Relaxed structures from a DFT study of these cases:
- an O vacancy with added NH near the interface of amorphous Al2O3 on amorphous InGaZnO4
- an O vacancy near the interface of amorphous Al2O3 on amorphous InGaZnO4

They can include metastable forms and reference structures, such as a clean host or a free molecule. Learned potentials proposed many of the starting structures, and made any amorphous part.

A periodic cell (Al52Ga20HIn20NO157Zn20, charge +4), relaxed in r2SCAN:
271
Lattice="11 0 0 0 11 0 0 0 25.6374" pbc="T T T"
O 7.567 9.46 0.241
O 0.289 9.916 0.227
Ga 8.289 3.685 0.297
In 2.576 3.943 0.514
Zn 6.913 0.235 0.61
O 5.674 7.166 0.608
Zn 3.545 0.551 0.688
Ga 5.705 5.285 1.034
O 9.02 5.267 0.999
In 9.433 9.065 0.988
In 10.983 6.128 1.132
In 3.582 7.502 1.095
O 1.411 7.719 1.14
O 5.902 3.207 1.196
O 3.864 5.354 1.409
O 3.345 9.842 1.629
O 0.429 0.996 1.726
O 3.13 2.208 1.681
O 9.046 2.655 1.678
Zn 10.955 2.919 1.651
Zn 1.472 9.647 1.814
O 0.949 4.48 2.176
O 5.847 0.271 2.329
O 9.664 7.513 2.469
O 8.849 10.535 2.451
Ga 5.753 2.102 2.592
O 6.426 5.621 2.796
Zn 8.443 5.8 2.805
Ga 10.398 0.319 3.044
O 4.329 7.741 3.099
Ga 2.826 2.067 3.47
O 0.409 9.745 3.466
In 4.215 9.926 3.528
Zn 8.796 2.838 3.585
O 1.066 6.731 3.725
Zn 4.92 4.781 3.799
O 7.082 1.998 3.934
O 4.586 2.741 3.91
Ga 10.745 7.986 3.897
In 7.391 10.856 3.929
Ga 1.341 4.889 3.978
O 9.338 4.581 4.147
O 2.928 0.451 4.293
Zn 2.888 7.141 4.272
In 6.044 7.397 4.273
O 1.567 3.023 4.355
O 10.052 1.426 4.463
O 3.198 5.211 4.578
O 5.954 9.518 4.595
O 7.963 7.06 4.909
Zn 1.554 10.241 5.02
O 2.909 8.882 5.08
O 6.163 4.45 5.369
Ga 5.753 2.639 5.49
Zn 0.239 3.013 5.747
O 10.634 8.258 5.696
O 8.386 10.232 5.696
In 8.307 5.165 5.803
O 0.892 4.991 5.933
O 5.015 6.92 6.075
In 9.768 0.595 6.435
O 6.827 1.555 6.483
In 2.851 4.237 6.5
In 8.711 8.269 6.553
O 4.251 2.558 6.691
Zn 0.329 6.659 6.692
O 0.788 10.855 6.693
In 3.868 8.407 6.872
Zn 2.889 1.108 7.016
O 9.828 2.674 7.008
O 4.303 10.515 7.133
O 1.597 2.673 7.306
Zn 5.665 5.551 7.294
O 9.446 6.366 7.331
In 6.579 10.683 7.326
O 7.405 4.615 7.576
O 1.759 7.808 7.559
O 7.079 8.71 7.738
Ga 0.85 9.424 7.87
In 7.915 2.621 8.037
O 8.483 0.503 8.165
O 4.07 4.696 8.165
O 10.155 9.127 8.601
Ga 4.518 2.823 8.707
In 0.158 3.074 8.831
Zn 8.394 5.648 8.909
O 4.249 8.451 8.975
Ga 4.038 10.371 9.032
O 3.458 1.223 9.064
O 6.248 2.433 9.227
O 6.027 6.196 9.246
O 2.066 9.9 9.241
O 9.211 3.817 9.475
Zn 2.323 7.834 9.542
In 6.34 8.255 9.64
O 5.872 10.461 9.56
O 0.037 1.178 9.658
In 9.452 10.912 9.872
Zn 1.791 0.613 10.091
Ga 10.024 7.962 10.106
Ga 4.65 5.373 10.161
O 8.37 7.123 10.211
O 0.579 7.084 10.319
O 1.272 3.948 10.381
O 4.258 3.583 10.465
Zn 6.282 1.077 10.61
O 3.222 6.534 10.68
O 8.207 1.107 11.047
In 8.577 3.087 11.303
Ga 2.711 3.164 11.339
O 9.858 9.417 11.303
In 1.381 5.694 11.638
O 2.285 1.433 11.751
O 5.441 5.954 11.925
Zn 7.463 6.376 11.926
Ga 4.273 7.555 11.935
O 5.906 8.551 11.924
O 3.344 9.346 11.888
O 5.226 1.18 12.222
H 9.648 0.95 12.258
O 8.143 4.662 12.447
Zn 4.907 10.335 12.497
O 10.301 2.745 12.577
O 2.73 4.406 12.678
N 10.309 1.417 12.898
Ga 9.792 8.847 13.047
Ga 1.267 1.137 13.208
O 8.264 7.756 13.188
O 0.526 8.077 13.331
Zn 4.411 4.95 13.372
O 0.227 5.405 13.412
O 3.287 7.242 13.442
Ga 2.257 8.959 13.353
Ga 5.892 1.99 13.688
O 7.748 2.148 13.785
Ga 6.675 8.453 13.787
O 5.877 3.815 13.915
O 1.462 10.563 13.985
Al 7.738 4.037 14.076
O 6.2 10.188 14.106
Al 0.001 3.864 14.215
O 1.158 2.54 14.299
Al 0.513 6.742 14.534
O 9.528 9.951 14.492
In 9.195 1.059 14.935
O 9.369 3.72 14.913
O 7.453 5.544 15.046
O 3.097 9.119 15.096
O 5.737 7.586 15.219
Al 3.626 7.415 15.302
O 5.301 1.444 15.391
O 4.149 5.643 15.35
O 1.92 6.622 15.533
O 10.145 7.151 15.533
Al 6.122 10.909 15.717
Al 1.962 10.305 15.763
O 3.081 3.353 15.881
Al 5.837 5.686 15.857
Al 9.834 8.921 15.938
O 0.638 4.229 15.992
Al 1.437 2.477 16.104
Al 2.469 4.994 16.059
Al 8.587 6.456 16.1
O 7.781 0.238 16.279
O 2.233 0.93 16.29
O 8.202 8.258 16.333
O 10.545 1.848 16.424
O 0.417 9.589 16.408
Al 4.601 2.733 16.46
Al 9.779 3.518 16.719
O 5.758 4.077 16.785
O 5.483 9.707 16.817
Al 6.54 8.233 16.942
O 8.916 5.094 17.223
O 8.071 2.732 17.263
O 3.89 7.588 17.269
O 6.698 6.4 17.354
Al 7.28 4.248 17.655
O 2.682 10.077 17.656
Al 7.872 1.089 17.842
O 2.454 5.184 17.826
O 4.274 1.882 17.949
Al 4.15 9.226 17.861
O 1.522 2.543 18.049
Al 0.922 9.524 18.135
Al 2.613 0.995 18.155
Al 2.712 6.819 18.368
O 10.314 3.465 18.51
O 1.346 7.879 18.57
O 6.45 0.487 18.673
Al 10.889 1.748 18.709
Al 1.161 4.253 18.689
O 6.763 8.486 18.722
O 10.192 9.055 18.679
O 0.88 0.177 18.838
O 9.329 0.773 18.774
O 0.111 5.686 18.974
Al 7.199 6.77 19.16
O 7.464 4.691 19.349
Al 9.432 4.992 19.257
Al 10.679 7.395 19.306
O 8.939 6.784 19.355
Al 5.081 1.468 19.502
O 4.533 9.286 19.634
Al 9.46 10.274 19.713
Al 6.363 9.93 19.82
O 3.305 0.826 19.896
O 3.459 6.689 19.957
O 5.942 6.352 20.341
O 1.909 4.189 20.359
O 0.456 1.893 20.468
O 5.961 2.764 20.462
O 7.968 10.175 20.548
Al 0.984 0.168 20.741
Al 6.142 4.586 20.797
Al 4.842 7.722 20.757
O 2.047 9.707 20.845
O 5.536 0.307 20.904
O 9.755 4.65 20.977
O 0.099 7.419 21.041
Al 3.743 10.416 20.968
Al 2.962 5.431 21.076
O 10.441 10.364 21.122
Al 1.323 2.955 21.51
O 6.199 8.74 21.464
O 4.387 4.555 21.667
Al 6.581 1.623 21.825
Al 1.671 8.158 21.8
Al 0.051 5.705 21.855
O 3.61 8.218 22.015
O 1.818 6.262 22.144
O 8.247 2.301 22.238
Al 7.581 9.586 22.168
O 7.176 4.826 22.302
Al 8.833 4.126 22.405
O 1.015 0.456 22.548
O 2.716 2.43 22.522
O 0.478 3.968 22.647
O 3.852 10.885 22.776
Al 4.151 3.354 22.948
Al 10.611 10.229 22.9
O 6.989 0.084 23.03
O 9.062 9.049 23.008
O 5.606 2.366 23.145
O 9.791 5.893 23.122
Al 2.481 0.835 23.326
O 0.779 8.845 23.279
O 5.029 6.427 23.6
Al 4.159 7.909 23.645
Al 6.586 5.739 23.704
Al 5.34 10.824 23.745
Al 9.287 7.429 23.765
Al 8.694 1.675 23.853
O 10.001 0.511 24.196
O 9.311 3.494 24.184
O 7.588 7.139 24.203
O 5.377 9.116 24.243
Al 0.091 3.943 24.335
O 4.074 3.483 24.717
O 2.848 8.043 24.78
O 2.151 0.555 24.988
Al 5.718 2.638 25.031
Al 1.068 8.389 25.011
O 6.686 4.576 25.085
O 5.19 0.804 25.238
O 7.514 1.931 25.184
O 1.034 5.151 25.194
O 10.298 7.644 25.214
Al 6.566 8.21 25.19
O 0.564 2.595 25.366
Al 0.443 0.762 25.499

A periodic cell (Al52Ga20HIn20NO157Zn20), relaxed in r2SCAN:
271
Lattice="11 0 0 0 11 0 0 0 25.6374" pbc="T T T"
O 7.599 9.486 0.235
Ga 8.295 3.745 0.323
O 0.292 9.925 0.253
In 2.581 3.956 0.496
O 5.721 7.181 0.641
Zn 6.926 0.247 0.66
Zn 3.577 0.536 0.686
Ga 5.708 5.302 1.086
O 8.98 5.324 1.077
In 3.596 7.517 1.079
O 1.407 7.719 1.12
In 9.431 9.095 1.089
O 5.889 3.23 1.181
In 10.96 6.147 1.152
O 3.853 5.391 1.312
O 3.101 2.208 1.619
O 9.081 2.657 1.617
O 3.375 9.79 1.572
Zn 10.984 2.892 1.653
O 0.419 0.975 1.761
Zn 1.502 9.639 1.841
O 0.936 4.474 2.16
O 5.798 0.285 2.293
O 9.676 7.517 2.539
O 8.847 10.562 2.545
Ga 5.839 2.096 2.572
O 6.426 5.554 2.868
Zn 8.474 5.784 2.946
Ga 10.422 0.294 3.14
O 4.362 7.702 3.08
Ga 2.879 2.015 3.416
Zn 8.872 2.837 3.531
O 0.446 9.705 3.493
In 4.359 9.884 3.452
O 1.124 6.722 3.678
O 7.186 2.031 3.832
O 4.628 2.672 3.875
Ga 1.376 4.876 3.939
Zn 5.035 4.681 3.987
Ga 10.784 7.952 3.966
O 2.952 0.338 4.103
In 7.494 10.915 4.247
O 1.661 3.001 4.324
O 9.351 4.531 4.25
Zn 2.942 7.117 4.274
In 6.089 7.325 4.306
O 6.118 9.391 4.422
O 10.12 1.448 4.532
O 3.241 5.179 4.539
Zn 1.674 10.154 5
O 7.967 6.901 5.05
O 3.046 8.826 5.13
Ga 5.715 2.383 5.507
O 6.196 4.187 5.539
Zn 0.095 2.938 5.597
O 8.849 10.11 5.651
O 0.847 4.891 5.842
O 10.704 8.093 5.759
O 6.592 0.87 5.982
In 8.298 4.975 5.972
O 5.085 6.801 6.117
In 2.783 4.017 6.321
O 4.104 2.293 6.535
In 9.881 0.543 6.728
Zn 0.322 6.504 6.724
In 8.736 8.24 6.665
O 0.937 10.705 6.703
O 9.672 2.669 7.01
In 3.924 8.271 6.954
Zn 2.716 0.889 7.06
O 1.466 2.521 7.109
O 4.181 10.367 7.339
Zn 5.637 5.366 7.37
O 9.449 6.254 7.388
O 1.802 7.624 7.595
In 6.369 10.815 7.731
O 7.414 4.457 7.809
O 7.024 8.794 7.823
Ga 0.85 9.229 7.847
O 3.963 4.486 7.992
O 8.409 0.408 8.29
In 8.027 2.569 8.498
Ga 4.342 2.696 8.497
O 10.138 8.925 8.481
O 6.006 1.88 8.584
In 0.237 3.083 8.716
Zn 8.555 5.518 9.015
O 10.93 1.026 9.121
O 3.272 1.167 9.064
O 4.19 8.301 9.079
Ga 3.841 10.2 9.23
O 5.884 6.083 9.272
O 1.933 9.736 9.336
O 9.469 3.832 9.618
Zn 2.24 7.576 9.583
In 6.294 8.114 9.657
O 5.616 10.418 9.916
Zn 1.563 0.552 9.978
O 1.66 3.879 9.995
Ga 9.963 7.906 10.054
In 9.38 0.16 10.214
O 8.295 7.045 10.216
Ga 4.664 5.248 10.331
O 4.507 3.377 10.36
O 0.463 6.924 10.377
Zn 5.98 1.412 10.534
O 7.898 1.724 10.556
O 3.167 6.359 10.772
Ga 2.842 2.977 11.169
O 9.663 9.324 11.238
O 2.13 1.357 11.606
In 9.169 2.985 11.645
In 1.194 5.32 11.592
O 3.39 9.309 11.79
O 5.406 5.884 12.019
Zn 7.491 6.302 11.964
Ga 4.205 7.468 11.97
O 5.901 8.431 11.973
N 10.122 0.998 12.164
Zn 5.055 10.3 12.196
O 5.18 1.205 12.257
O 10.97 3.678 12.269
O 8.115 4.581 12.44
O 2.811 4.169 12.55
H 9.504 0.389 12.693
Ga 0.866 1.183 12.921
Ga 9.784 8.885 13.033
O 8.289 7.743 13.248
Ga 2.298 9.113 13.288
Zn 4.354 4.818 13.418
O 0.532 8.274 13.392
O 3.233 7.346 13.503
O 0.578 5.596 13.645
Ga 5.948 1.963 13.696
O 7.819 2.127 13.792
Ga 6.672 8.453 13.778
O 1.524 10.737 13.865
O 5.885 3.775 14.005
Al 0.046 3.969 14.056
Al 7.733 4.045 14.071
O 6.281 10.209 14.07
O 0.753 2.335 14.341
O 9.512 10.05 14.474
Al 0.645 6.983 14.624
O 9.414 3.767 14.866
In 9.281 1.177 14.981
O 7.448 5.574 15.039
O 3.083 9.225 15.1
O 5.719 7.611 15.226
O 4.119 5.684 15.322
Al 3.627 7.505 15.314
O 5.34 1.445 15.407
O 10.183 7.276 15.555
Al 1.919 10.44 15.615
O 1.959 6.767 15.738
Al 6.19 10.918 15.685
O 3.053 3.379 15.776
Al 5.814 5.716 15.83
Al 9.802 9.028 15.938
O 0.662 4.237 16.005
Al 8.626 6.521 16.027
Al 1.39 2.498 16.06
Al 2.447 5.04 16.055
O 7.834 0.282 16.29
O 2.23 0.988 16.299
O 8.172 8.298 16.3
Al 4.588 2.766 16.406
O 0.414 9.708 16.359
O 10.526 1.889 16.572
Al 9.835 3.622 16.691
O 5.732 4.122 16.778
O 5.511 9.751 16.801
Al 6.513 8.24 16.934
O 8.068 2.814 17.236
O 8.937 5.174 17.175
O 3.949 7.656 17.284
O 6.675 6.414 17.355
Al 7.282 4.342 17.613
O 2.705 10.164 17.7
Al 7.874 1.171 17.83
O 2.507 5.202 17.831
Al 4.163 9.306 17.845
O 4.272 1.954 17.929
O 1.536 2.599 18.049
Al 2.615 1.055 18.145
Al 0.952 9.599 18.079
Al 2.715 6.871 18.323
O 10.32 3.546 18.509
O 1.364 7.957 18.535
Al 10.875 1.81 18.646
O 10.199 9.121 18.626
O 6.452 0.543 18.655
Al 1.168 4.31 18.674
O 6.759 8.518 18.709
O 0.86 0.23 18.829
O 9.303 0.847 18.801
O 0.133 5.762 18.913
Al 7.213 6.805 19.149
Al 9.465 5.068 19.237
O 7.48 4.754 19.323
O 8.95 6.848 19.335
Al 10.702 7.46 19.291
Al 5.092 1.526 19.479
O 4.544 9.346 19.627
Al 9.472 10.327 19.689
Al 6.368 9.975 19.8
O 3.321 0.894 19.89
O 3.448 6.743 19.936
O 5.946 6.395 20.331
O 0.452 1.943 20.447
O 5.993 2.809 20.446
O 1.896 4.246 20.358
O 7.977 10.196 20.523
Al 0.972 0.223 20.725
Al 4.838 7.768 20.736
Al 6.157 4.632 20.785
O 2.052 9.768 20.85
O 5.549 0.361 20.885
O 9.777 4.721 20.959
O 0.112 7.489 21.019
Al 3.746 10.473 20.953
Al 2.957 5.488 21.069
O 10.435 10.414 21.114
Al 1.31 3.004 21.494
O 6.2 8.78 21.451
O 4.388 4.583 21.63
Al 6.6 1.663 21.819
Al 0.065 5.794 21.834
Al 1.663 8.189 21.785
O 3.616 8.261 22.003
Al 7.588 9.617 22.146
O 8.269 2.346 22.25
O 1.835 6.294 22.167
O 7.195 4.869 22.295
Al 8.873 4.2 22.4
O 1.012 0.501 22.539
O 2.709 2.47 22.51
O 0.451 3.99 22.646
O 3.862 10.932 22.764
Al 4.156 3.389 22.923
Al 10.613 10.266 22.892
O 6.982 0.108 23.003
O 9.062 9.088 22.997
O 5.622 2.418 23.122
O 9.794 5.952 23.106
Al 2.479 0.87 23.323
O 0.773 8.882 23.285
O 5.032 6.445 23.576
Al 4.158 7.917 23.631
Al 6.585 5.768 23.71
Al 5.349 10.834 23.738
Al 9.286 7.477 23.776
Al 8.718 1.734 23.873
O 10.008 0.541 24.198
O 9.32 3.546 24.202
O 7.586 7.174 24.192
O 5.38 9.129 24.249
Al 0.105 3.942 24.34
O 4.075 3.496 24.688
O 2.843 8.056 24.759
O 2.158 0.544 24.981
Al 5.727 2.662 25.02
Al 1.059 8.409 25.019
O 6.698 4.607 25.087
O 5.199 0.828 25.209
O 7.512 1.955 25.176
O 1.01 5.16 25.204
O 10.274 7.682 25.238
Al 6.579 8.233 25.21
O 0.585 2.584 25.354
Al 0.456 0.754 25.528

A periodic cell (Al52Ga20HIn20NO157Zn20), relaxed in r2SCAN:
271
Lattice="11 0 0 0 11 0 0 0 25.6374" pbc="T T T"
O 7.577 9.477 0.222
O 0.29 9.913 0.234
Ga 8.307 3.754 0.308
In 2.575 3.947 0.487
Zn 6.955 0.253 0.679
Zn 3.558 0.544 0.684
O 5.713 7.183 0.668
In 9.417 9.088 1.044
Ga 5.694 5.295 1.077
O 8.966 5.331 1.101
In 3.581 7.509 1.081
O 1.393 7.716 1.14
O 5.841 3.226 1.173
In 10.948 6.142 1.178
O 3.839 5.383 1.313
O 3.079 2.207 1.644
O 9.093 2.665 1.603
Zn 10.997 2.892 1.634
O 3.348 9.812 1.594
O 0.414 0.968 1.732
Zn 1.471 9.643 1.84
O 0.928 4.472 2.188
O 5.825 0.285 2.35
O 8.793 10.606 2.442
O 9.637 7.548 2.539
Ga 5.801 2.118 2.574
O 6.388 5.548 2.869
Zn 8.442 5.817 2.959
Ga 10.366 0.303 3.072
O 4.284 7.695 3.092
Ga 2.834 2.028 3.439
Zn 8.856 2.886 3.501
O 0.398 9.732 3.495
In 4.269 9.878 3.49
O 1.041 6.721 3.713
O 7.168 2.091 3.816
O 4.59 2.68 3.888
Zn 4.98 4.689 3.973
Ga 1.334 4.878 3.976
Ga 10.726 7.989 3.975
O 2.898 0.359 4.15
In 7.365 10.916 4.106
O 9.354 4.555 4.262
Zn 2.861 7.124 4.276
In 6.017 7.311 4.289
O 1.633 3.013 4.376
O 10.113 1.475 4.465
O 6.025 9.374 4.452
O 3.202 5.195 4.568
O 7.914 6.886 4.997
Zn 1.597 10.196 5.039
O 2.949 8.836 5.134
O 8.76 10.059 5.445
Ga 5.694 2.42 5.503
O 6.164 4.225 5.532
Zn 0.112 2.979 5.664
O 10.636 8.133 5.777
O 6.536 0.868 5.907
O 0.846 4.925 5.905
In 8.268 4.979 5.966
O 5.052 6.836 6.134
In 9.761 0.559 6.436
In 2.782 4.057 6.389
O 4.123 2.335 6.59
In 8.637 8.237 6.568
Zn 0.271 6.548 6.744
O 0.808 10.754 6.728
In 3.857 8.296 6.944
O 9.696 2.643 7
Zn 2.715 0.945 7.112
O 1.474 2.534 7.177
O 4.111 10.405 7.31
Zn 5.639 5.404 7.376
O 9.386 6.312 7.387
O 1.719 7.7 7.626
In 6.321 10.823 7.65
O 7.41 4.441 7.8
O 7.039 8.822 7.809
Ga 0.803 9.316 7.912
O 3.991 4.521 8.029
O 8.41 0.419 8.069
In 8.07 2.553 8.49
O 6.063 1.874 8.628
Ga 4.404 2.724 8.55
O 10.108 9.064 8.662
In 0.244 3.044 8.812
Zn 8.524 5.526 9.025
O 4.177 8.338 9.05
O 3.309 1.186 9.127
Ga 3.856 10.239 9.221
O 5.925 6.126 9.27
O 1.938 9.784 9.365
O 10.936 1.101 9.53
O 9.423 3.802 9.622
Zn 2.253 7.63 9.596
In 6.292 8.159 9.668
O 5.682 10.395 9.799
In 9.336 10.874 9.874
O 1.713 3.892 9.995
Zn 1.628 0.533 10.161
O 8.323 7.063 10.243
Ga 9.983 7.907 10.178
Ga 4.699 5.29 10.343
O 4.564 3.423 10.369
O 0.499 6.953 10.407
O 8.069 1.46 10.538
Zn 6.114 1.26 10.551
O 3.208 6.422 10.765
Ga 2.905 3.002 11.172
O 9.741 9.391 11.343
In 1.265 5.357 11.6
O 2.225 1.403 11.729
In 9.197 2.84 11.674
O 3.396 9.359 11.842
O 5.445 5.931 12.014
Zn 7.515 6.232 11.965
Ga 4.237 7.516 11.983
O 5.909 8.492 11.955
O 5.243 1.223 12.242
O 10.934 3.784 12.174
H 9.857 0.266 12.446
O 8.098 4.481 12.392
Zn 5.016 10.331 12.404
O 2.875 4.24 12.501
N 10.149 1.167 12.806
Ga 1.017 1.278 13.108
Ga 9.799 8.83 13.134
O 8.296 7.684 13.216
Ga 2.312 9.112 13.347
Zn 4.347 4.912 13.45
O 0.573 8.245 13.43
O 3.284 7.342 13.522
Ga 5.912 2.05 13.71
O 0.703 5.581 13.709
Ga 6.701 8.422 13.771
O 7.749 2.188 13.873
Al 0.031 3.998 13.932
O 1.579 10.748 13.947
O 5.856 3.856 14.03
Al 7.759 4.04 14.073
O 6.271 10.179 14.066
O 1.034 2.614 14.344
O 9.489 9.893 14.582
Al 0.692 6.97 14.689
In 9.312 1.068 14.837
O 9.491 3.852 14.838
O 7.482 5.564 15.043
O 3.149 9.227 15.118
O 5.753 7.601 15.222
Al 3.685 7.508 15.346
O 5.309 1.432 15.39
O 4.145 5.697 15.366
O 10.222 7.223 15.608
Al 1.989 10.431 15.694
Al 6.204 10.923 15.67
Al 5.848 5.664 15.836
O 2.01 6.791 15.797
O 3.087 3.409 15.861
Al 1.415 2.539 16.113
Al 2.491 5.06 16.132
Al 8.659 6.473 16.056
Al 9.841 8.966 16.068
O 7.847 0.274 16.245
O 2.256 1.012 16.319
O 0.71 4.273 16.349
Al 4.604 2.748 16.433
O 8.201 8.226 16.365
O 0.481 9.66 16.379
O 10.556 1.881 16.458
Al 9.865 3.586 16.681
O 5.763 4.081 16.789
O 5.55 9.75 16.798
Al 6.523 8.209 16.94
O 8.092 2.783 17.228
O 8.932 5.13 17.205
O 4 7.674 17.312
O 6.656 6.384 17.371
Al 7.3 4.29 17.634
O 2.739 10.161 17.688
Al 7.913 1.137 17.79
O 4.305 1.923 17.948
O 2.605 5.223 17.899
Al 4.213 9.323 17.859
O 1.55 2.552 18.112
Al 0.988 9.577 18.096
Al 2.641 1.052 18.167
Al 2.767 6.892 18.352
O 10.3 3.49 18.533
Al 1.145 4.322 18.534
O 1.392 7.948 18.579
O 10.192 9.082 18.563
O 6.496 0.527 18.66
Al 10.899 1.79 18.695
O 6.76 8.498 18.721
O 9.339 0.801 18.769
O 0.878 0.191 18.857
O 0.11 5.751 18.853
Al 7.212 6.779 19.149
Al 9.467 5.036 19.225
O 7.474 4.724 19.34
O 8.946 6.825 19.35
Al 10.702 7.427 19.277
Al 5.125 1.502 19.488
O 4.567 9.347 19.643
Al 9.49 10.288 19.668
Al 6.396 9.963 19.802
O 3.349 0.872 19.907
O 3.471 6.763 19.972
O 1.849 4.267 20.32
O 5.96 6.384 20.354
O 0.443 1.897 20.489
O 5.995 2.795 20.463
O 8.004 10.173 20.527
Al 0.982 0.185 20.743
Al 6.16 4.618 20.785
Al 4.86 7.76 20.758
O 5.583 0.345 20.897
O 2.074 9.746 20.861
O 9.784 4.706 20.955
Al 2.948 5.467 21.04
O 0.123 7.458 21.005
Al 3.766 10.455 20.968
O 10.452 10.35 21.1
Al 1.308 3.021 21.457
O 6.217 8.77 21.475
O 4.379 4.568 21.625
Al 6.605 1.655 21.826
Al 0.078 5.771 21.821
Al 1.677 8.16 21.777
O 3.634 8.265 22.022
O 1.851 6.279 22.168
Al 7.601 9.613 22.152
O 8.271 2.337 22.255
O 7.194 4.851 22.304
Al 8.876 4.19 22.392
O 2.695 2.454 22.487
O 1.011 0.439 22.56
O 0.463 3.985 22.644
O 3.878 10.937 22.775
Al 4.145 3.368 22.909
Al 10.617 10.226 22.887
O 7 0.101 23.028
O 9.067 9.072 23.01
O 5.616 2.399 23.132
O 9.804 5.932 23.104
Al 2.478 0.861 23.313
O 0.768 8.833 23.283
O 5.033 6.435 23.613
Al 4.154 7.906 23.644
Al 6.587 5.754 23.711
Al 9.29 7.453 23.771
Al 5.358 10.826 23.756
Al 8.707 1.716 23.875
O 10.002 0.529 24.199
O 9.32 3.54 24.206
O 7.589 7.156 24.202
Al 0.104 3.947 24.332
O 5.367 9.12 24.264
O 4.059 3.476 24.68
O 2.837 8.043 24.776
O 2.16 0.548 24.977
Al 5.717 2.648 25.02
Al 1.053 8.385 25.018
O 6.699 4.602 25.098
O 5.205 0.813 25.24
O 7.508 1.956 25.186
O 0.996 5.159 25.224
O 10.271 7.659 25.242
Al 6.566 8.214 25.208
O 0.593 2.586 25.343
Al 0.451 0.749 25.498
